Relaxed structures: P6/mmm ThNi2(0001) on Fm-3m Cu(110)

5 cells of ThNi2(0001) on 8 of Cu(110), with [1-100] along [001]; the film is strained by +1.4% and −0.7% in the plane and −0.4% along its normal. The learned potential PET-MAD placed the film on the substrate, for up to three pairs of terminations. DFT then relaxed up to 6 Å on each side of the interface, with the rest of the substrate held and the rest of the film rigid, and the same atoms of each slab alone.

The interface (80 Cu, 40 Ni and 20 Th atoms), relaxed in r2SCAN+rVV10:
140
Lattice="0 7.1388 0 -10.0957 -3.5694 0 0 0 38.4" pbc="T T F"
Cu -8.83 -1.787 6.636
Cu -6.306 -1.787 6.636
Cu -8.83 1.783 6.636
Cu -6.306 1.783 6.636
Cu -3.782 1.783 6.636
Cu -1.258 1.783 6.636
Cu -3.782 5.352 6.636
Cu -1.258 5.352 6.636
Cu -10.092 -0.002 7.772
Cu -7.568 -0.002 7.772
Cu -5.044 -0.002 7.772
Cu -2.52 -0.002 7.772
Cu -10.092 3.568 7.772
Cu -7.568 3.568 7.772
Cu -5.044 3.568 7.772
Cu -2.52 3.568 7.772
Cu -8.829 -1.784 9.069
Cu -6.305 -1.785 9.069
Cu -8.829 1.785 9.069
Cu -6.305 1.785 9.069
Cu -3.781 1.785 9.069
Cu -1.257 1.785 9.069
Cu -3.781 5.354 9.069
Cu -1.257 5.354 9.069
Cu -10.094 -3.569 10.304
Cu -10.094 0 10.304
Cu -7.57 0 10.304
Cu -5.046 0 10.304
Cu -2.523 0 10.304
Cu -7.57 3.569 10.304
Cu -5.046 3.569 10.304
Cu -2.523 3.569 10.304
Cu -8.834 -1.785 11.542
Cu -6.31 -1.785 11.542
Cu -8.834 1.785 11.542
Cu -6.31 1.785 11.542
Cu -3.786 1.785 11.542
Cu -1.262 1.785 11.542
Cu -3.786 5.354 11.542
Cu -1.262 5.354 11.542
Cu -7.574 0 12.796
Cu -5.047 0 12.808
Cu -2.527 0 12.808
Cu -0.001 0 12.796
Cu -7.569 3.57 12.801
Cu -5.049 3.569 12.806
Cu -2.525 3.57 12.806
Cu -0.006 3.569 12.801
Cu -8.836 -1.785 14.047
Cu -8.836 1.785 14.046
Cu -6.309 -1.779 14.057
Cu -6.308 1.779 14.058
Cu -3.788 1.784 14.062
Cu -1.268 1.779 14.057
Cu -3.789 5.355 14.062
Cu -1.27 5.36 14.058
Cu -7.577 0 15.297
Cu -5.047 0 15.332
Cu -2.533 0 15.332
Cu -0.002 0 15.297
Cu -7.565 3.569 15.297
Cu -5.049 3.57 15.314
Cu -2.53 3.569 15.314
Cu -0.014 3.57 15.297
Cu -8.839 -1.785 16.542
Cu -8.839 1.785 16.54
Cu -6.311 -1.772 16.565
Cu -6.309 1.774 16.566
Cu -3.792 1.769 16.578
Cu -1.271 1.773 16.565
Cu -3.789 5.369 16.578
Cu -1.272 5.365 16.566
Cu -7.567 0 17.796
Cu -0.016 0.001 17.796
Cu -7.58 3.569 17.782
Cu -5.065 3.571 17.797
Cu -2.518 3.568 17.797
Cu -0.004 3.569 17.781
Cu -5.051 0 17.914
Cu -2.533 0.001 17.915
Ni -8.84 -1.784 18.99
Ni -6.303 -1.792 19.044
Ni -8.841 1.784 18.987
Ni -6.303 1.795 19.042
Ni -1.282 1.793 19.044
Ni -3.795 1.891 19.04
Ni -3.79 5.249 19.04
Ni -1.28 5.344 19.042
Ni -9.938 -0.002 20.19
Ni -7.745 3.569 20.19
Th -7.457 0.011 20.842
Th -3.794 0.004 20.848
Th -0.132 -0.001 20.841
Th -5.446 3.577 20.969
Th -2.142 3.571 20.969
Ni -7.863 -2.412 22.582
Ni -9.822 -1.15 22.584
Ni -9.823 1.157 22.588
Ni -7.862 2.419 22.59
Ni -5.863 -1.188 22.881
Ni -5.852 1.202 22.88
Ni -1.732 1.203 22.882
Ni -3.793 2.356 22.943
Ni -3.796 4.808 22.94
Ni -1.731 5.952 22.879
Th -7.834 0.01 24.608
Th -3.795 0.01 24.608
Th -9.853 3.579 24.608
Th -5.815 3.579 24.608
Th -1.776 3.579 24.608
Ni -7.834 -2.379 26.48
Ni -9.853 -1.17 26.48
Ni -5.815 -1.17 26.48
Ni -9.853 1.19 26.48
Ni -5.815 1.19 26.48
Ni -1.776 1.19 26.48
Ni -7.834 2.4 26.48
Ni -3.796 2.4 26.48
Ni -3.796 4.759 26.48
Ni -1.776 5.969 26.48
Th -7.84 0.007 28.275
Th -3.802 0.007 28.275
Th -9.86 3.577 28.275
Th -5.821 3.577 28.275
Th -1.783 3.577 28.275
Ni -7.825 -2.382 30.295
Ni -9.844 -1.172 30.285
Ni -5.806 -1.172 30.285
Ni -9.844 1.188 30.295
Ni -5.806 1.188 30.295
Ni -1.767 1.188 30.295
Ni -7.825 2.397 30.285
Ni -3.787 2.397 30.285
Ni -3.786 4.757 30.295
Ni -1.768 5.967 30.285
Th -7.827 0.008 31.826
Th -3.789 0.008 31.826
Th -9.846 3.577 31.826
Th -5.808 3.577 31.826
Th -1.77 3.577 31.826

The strained slab of P6/mmm ThNi2(0001) alone (40 Ni and 20 Th atoms), relaxed in r2SCAN+rVV10:
60
Lattice="0 7.1388 0 -10.0957 -3.5694 0 0 0 25.92" pbc="T T F"
Ni -7.84 -2.373 6.614
Ni -9.862 -1.165 6.615
Ni -5.824 -1.165 6.615
Ni -9.86 1.196 6.614
Ni -5.821 1.196 6.614
Ni -1.783 1.196 6.614
Ni -7.843 2.404 6.615
Ni -3.805 2.404 6.615
Ni -3.802 4.765 6.614
Ni -1.786 5.974 6.615
Th -7.84 0.017 8.279
Th -3.802 0.017 8.279
Th -9.859 3.587 8.279
Th -5.821 3.587 8.279
Th -1.783 3.587 8.279
Ni -7.84 -2.369 10.278
Ni -9.855 -1.163 10.278
Ni -5.816 -1.163 10.278
Ni -9.859 1.201 10.278
Ni -5.821 1.201 10.278
Ni -1.782 1.201 10.278
Ni -7.836 2.407 10.278
Ni -3.797 2.407 10.278
Ni -3.801 4.77 10.278
Ni -1.778 5.976 10.278
Th -7.841 0.021 12.068
Th -3.803 0.021 12.068
Th -9.86 3.59 12.068
Th -5.822 3.59 12.068
Th -1.784 3.59 12.068
Ni -7.841 -2.369 13.94
Ni -9.86 -1.159 13.94
Ni -5.822 -1.159 13.94
Ni -9.861 1.201 13.94
Ni -5.822 1.201 13.94
Ni -1.784 1.201 13.94
Ni -7.841 2.41 13.94
Ni -3.803 2.41 13.94
Ni -3.803 4.77 13.94
Ni -1.784 5.98 13.94
Th -7.848 0.018 15.735
Th -3.81 0.018 15.735
Th -9.867 3.587 15.735
Th -5.829 3.587 15.735
Th -1.79 3.587 15.735
Ni -9.852 -1.161 17.745
Ni -5.814 -1.161 17.745
Ni -7.833 2.408 17.745
Ni -3.794 2.408 17.745
Ni -1.775 5.978 17.745
Ni -7.832 -2.371 17.755
Ni -9.851 1.198 17.755
Ni -5.813 1.198 17.755
Ni -1.775 1.198 17.755
Ni -3.794 4.768 17.755
Th -7.835 0.019 19.286
Th -3.796 0.019 19.286
Th -9.854 3.588 19.286
Th -5.815 3.588 19.286
Th -1.777 3.588 19.286

The interface (80 Cu, 40 Ni and 20 Th atoms), relaxed in r2SCAN+rVV10:
140
Lattice="0 7.1388 0 -10.0957 -3.5694 0 0 0 40.32" pbc="T T F"
Cu -8.83 -1.787 7.197
Cu -6.306 -1.787 7.197
Cu -8.83 1.783 7.197
Cu -6.306 1.783 7.197
Cu -3.782 1.783 7.197
Cu -1.258 1.783 7.197
Cu -3.782 5.352 7.197
Cu -1.258 5.352 7.197
Cu -10.092 -0.002 8.333
Cu -7.568 -0.002 8.333
Cu -5.044 -0.002 8.333
Cu -2.52 -0.002 8.333
Cu -10.092 3.568 8.333
Cu -7.568 3.568 8.333
Cu -5.044 3.568 8.333
Cu -2.52 3.568 8.333
Cu -8.829 -1.784 9.63
Cu -6.305 -1.785 9.63
Cu -8.829 1.785 9.63
Cu -6.305 1.785 9.63
Cu -3.781 1.785 9.63
Cu -1.257 1.785 9.63
Cu -3.781 5.354 9.63
Cu -1.257 5.354 9.63
Cu -10.094 -3.569 10.865
Cu -10.094 0 10.865
Cu -7.57 0 10.865
Cu -5.046 0 10.865
Cu -2.523 0 10.865
Cu -7.57 3.569 10.865
Cu -5.046 3.569 10.865
Cu -2.523 3.569 10.865
Cu -8.834 -1.785 12.103
Cu -6.31 -1.785 12.103
Cu -8.834 1.785 12.103
Cu -6.31 1.785 12.103
Cu -3.786 1.785 12.103
Cu -1.262 1.785 12.103
Cu -3.786 5.354 12.103
Cu -1.262 5.354 12.103
Cu -7.573 0.001 13.364
Cu -5.05 0 13.364
Cu -2.525 0 13.362
Cu -0.001 0.001 13.363
Cu -7.574 3.57 13.364
Cu -5.049 3.57 13.364
Cu -2.526 3.57 13.363
Cu -0.002 3.57 13.362
Cu -8.838 -1.783 14.613
Cu -6.311 -1.785 14.622
Cu -8.833 1.785 14.634
Cu -6.315 1.787 14.622
Cu -3.788 1.785 14.613
Cu -1.265 1.786 14.639
Cu -3.793 5.356 14.635
Cu -1.265 5.355 14.611
Cu -7.578 -0.01 15.867
Cu -5.05 0.012 15.866
Cu -2.525 -0.003 15.857
Cu -7.58 3.581 15.866
Cu -5.048 3.56 15.866
Cu -2.526 3.576 15.858
Cu -0.008 3.576 15.857
Cu -0.007 7.134 15.858
Cu -8.887 -1.784 17.105
Cu -6.258 -1.781 17.139
Cu -6.372 1.786 17.141
Cu -3.745 1.788 17.104
Cu -1.269 5.356 17.1
Cu -8.806 1.787 17.205
Cu -1.267 1.786 17.238
Cu -3.823 5.355 17.207
Cu -7.575 -0.169 18.348
Cu -2.534 -0.056 18.331
Cu -5.057 0.172 18.346
Cu -5.058 3.405 18.346
Cu -2.532 3.631 18.333
Cu -0.003 3.635 18.331
Cu -7.574 3.742 18.345
Cu -0.003 7.076 18.334
Th -9.347 -1.782 20.407
Th -5.326 -1.777 20.364
Th -7.327 1.789 20.363
Th -3.305 1.792 20.409
Th -1.278 5.359 20.427
Ni -7.34 -0.591 22.154
Ni -3.295 -0.596 22.204
Ni -9.36 0.624 22.203
Ni -5.314 0.621 22.16
Ni -1.28 0.624 22.239
Ni -9.363 2.974 22.205
Ni -5.312 2.981 22.153
Ni -1.278 2.971 22.238
Ni -7.34 4.187 22.156
Ni -3.289 4.193 22.209
Th -9.345 -1.761 24.081
Th -5.324 -1.765 24.063
Th -7.331 1.808 24.063
Th -3.31 1.803 24.082
Th -1.279 5.375 24.091
Ni -7.337 -0.582 25.937
Ni -3.299 -0.582 25.937
Ni -9.356 0.627 25.938
Ni -5.318 0.627 25.938
Ni -1.279 0.627 25.938
Ni -9.356 2.987 25.937
Ni -5.318 2.987 25.937
Ni -1.28 2.987 25.937
Ni -7.337 4.196 25.938
Ni -3.299 4.196 25.938
Th -9.356 -1.762 27.81
Th -5.317 -1.763 27.81
Th -7.337 1.807 27.81
Th -3.298 1.807 27.81
Th -1.279 5.376 27.81
Ni -7.334 -0.586 29.609
Ni -3.295 -0.586 29.609
Ni -9.353 0.624 29.609
Ni -5.315 0.624 29.609
Ni -1.276 0.624 29.609
Ni -9.353 2.984 29.609
Ni -5.314 2.984 29.609
Ni -1.276 2.984 29.609
Ni -7.334 4.193 29.609
Ni -3.296 4.193 29.609
Th -9.348 -1.763 31.568
Th -5.31 -1.763 31.568
Th -7.329 1.806 31.568
Th -3.291 1.807 31.568
Th -1.272 5.376 31.568
Ni -7.331 -0.589 33.246
Ni -3.293 -0.589 33.246
Ni -9.35 0.622 33.248
Ni -5.311 0.622 33.248
Ni -1.273 0.622 33.248
Ni -9.35 2.981 33.246
Ni -5.312 2.981 33.246
Ni -1.274 2.981 33.246
Ni -7.331 4.192 33.248
Ni -3.292 4.192 33.248

The strained slab of P6/mmm ThNi2(0001) alone (40 Ni and 20 Th atoms), relaxed in r2SCAN+rVV10:
60
Lattice="0 7.1388 0 -10.0957 -3.5694 0 0 0 25.92" pbc="T T F"
Th -9.358 -1.76 6.6
Th -5.319 -1.76 6.6
Th -7.338 1.81 6.6
Th -3.3 1.81 6.6
Th -1.281 5.379 6.6
Ni -7.339 -0.581 8.112
Ni -3.301 -0.581 8.112
Ni -9.359 0.632 8.112
Ni -5.321 0.632 8.112
Ni -1.282 0.632 8.112
Ni -9.358 2.988 8.112
Ni -5.32 2.988 8.112
Ni -1.282 2.988 8.112
Ni -7.34 4.201 8.112
Ni -3.302 4.201 8.112
Th -9.361 -1.758 10.126
Th -5.322 -1.758 10.126
Th -7.342 1.811 10.126
Th -3.303 1.811 10.126
Th -1.284 5.38 10.126
Ni -7.34 -0.577 11.978
Ni -3.302 -0.577 11.978
Ni -9.359 0.633 11.978
Ni -5.321 0.633 11.978
Ni -1.283 0.633 11.978
Ni -9.359 2.992 11.978
Ni -5.321 2.992 11.978
Ni -1.283 2.992 11.978
Ni -7.34 4.202 11.978
Ni -3.302 4.202 11.978
Th -9.359 -1.757 13.85
Th -5.321 -1.757 13.85
Th -7.34 1.812 13.85
Th -3.302 1.812 13.85
Th -1.282 5.382 13.85
Ni -7.337 -0.58 15.649
Ni -3.299 -0.58 15.649
Ni -9.356 0.629 15.649
Ni -5.318 0.629 15.649
Ni -1.28 0.629 15.649
Ni -9.356 2.989 15.649
Ni -5.318 2.989 15.649
Ni -1.279 2.989 15.649
Ni -7.337 4.199 15.649
Ni -3.299 4.199 15.649
Th -9.351 -1.757 17.608
Th -5.313 -1.757 17.608
Th -7.332 1.812 17.608
Th -3.294 1.812 17.608
Th -1.275 5.381 17.608
Ni -7.334 -0.583 19.286
Ni -3.296 -0.583 19.286
Ni -9.353 0.628 19.288
Ni -5.315 0.628 19.288
Ni -1.276 0.628 19.288
Ni -9.354 2.986 19.286
Ni -5.315 2.986 19.286
Ni -1.277 2.986 19.286
Ni -7.334 4.197 19.288
Ni -3.296 4.197 19.288
